La2FeRu2Ni (C2/m)

La2FeRu2Ni was modelled from La2Ru3Ni (R-3m; itself a constructed crystal) by replacing 33.3% of the Ru by Ir in an ordered pattern, then replacing Ir by Fe.

Structure relaxed by r2SCAN in the program VASP. Relaxed separately: PBEsol (VASP), the machine-learned potential MACE-MPA-0 and optPBE-vdW (VASP).

Computing times, on virtual CPUs of a shared Intel Xeon server
Method | k-points | One run
r2SCAN (VASP) | 9×9×9 | not given
PBEsol (VASP) | 9×9×9 | not given
optPBE-vdW (VASP) | 9×9×9 | not given
MACE-MPA-0 | n/a | under 1 s on 1 CPU
PBEsol+DMFT (w2dynamics) | 8×8×8 | 8.8 min on 16 CPUs
One run is the wall time to compute the 6-atom cell from scratch, at fixed geometry with those k-points, plus any analysis of its bands, orbitals and charges, which differs between methods. DMFT's k-points and times are for primitive cells, which can have fewer atoms, and one run covers its bands and all the iterations of its loop.

r2SCAN tends to overstate a metal's moments. optPBE-vdW is a nonlocal van der Waals functional whose exchange was fitted to molecular dimers. The density of states is a broadened average over interpolated bands, and can be 20% or more from the value at the Fermi level itself. The spins were started parallel, and another order may lie lower.

The crystal is monoclinic (C2/m). Its primitive cell in extended XYZ format, in Å:
6
Lattice="2.7747 1.7104 4.5052 -2.7747 1.7104 4.5052 0 -2.7162 4.2593" pbc="T T T"
Ni 0 0 0
Fe 0 -1.358 2.13
Ru 1.387 0.855 2.253
Ru -1.387 0.855 2.253
La 0 0.218 4.997
La 0 0.486 8.273

Property | r2SCAN | PBEsol | MACE-MPA-0 | optPBE-vdW
Formation energy (eV/atom) | −0.166 | −0.135 | −0.171 | −0.192
Spin moment per atom (μB) | 0.54 | 0.40 | n/a | 0.42
Volume per atom (Å³) | 18.06 | 17.20 | 18.21 | 18.33
Bulk modulus (GPa) | n/a | n/a | 112 | n/a
Density of states at E_F (states/eV per atom) | 0.72 | 1.02 | n/a | 1.02

It has no band gap in r2SCAN. Dynamical mean-field theory (PBEsol+DMFT in w2dynamics; U = 6.6 eV and J = 0.82 eV on Fe d; U = 8.5 eV and J = 0.93 eV on Ni d; U = 4.7 eV and J = 0.62 eV on Ru d; no 4f states) describes the paramagnet at 600 K. Such results depend on U and J. The paramagnet is a bad metal, in which d electrons of Fe scatter too strongly to form quasiparticles, so it has no mass enhancement. It has unscreened d moments of up to 2.3 μB.

At 0 K, MACE-MPA-0 finds no imaginary vibration in a supercell of 48 atoms.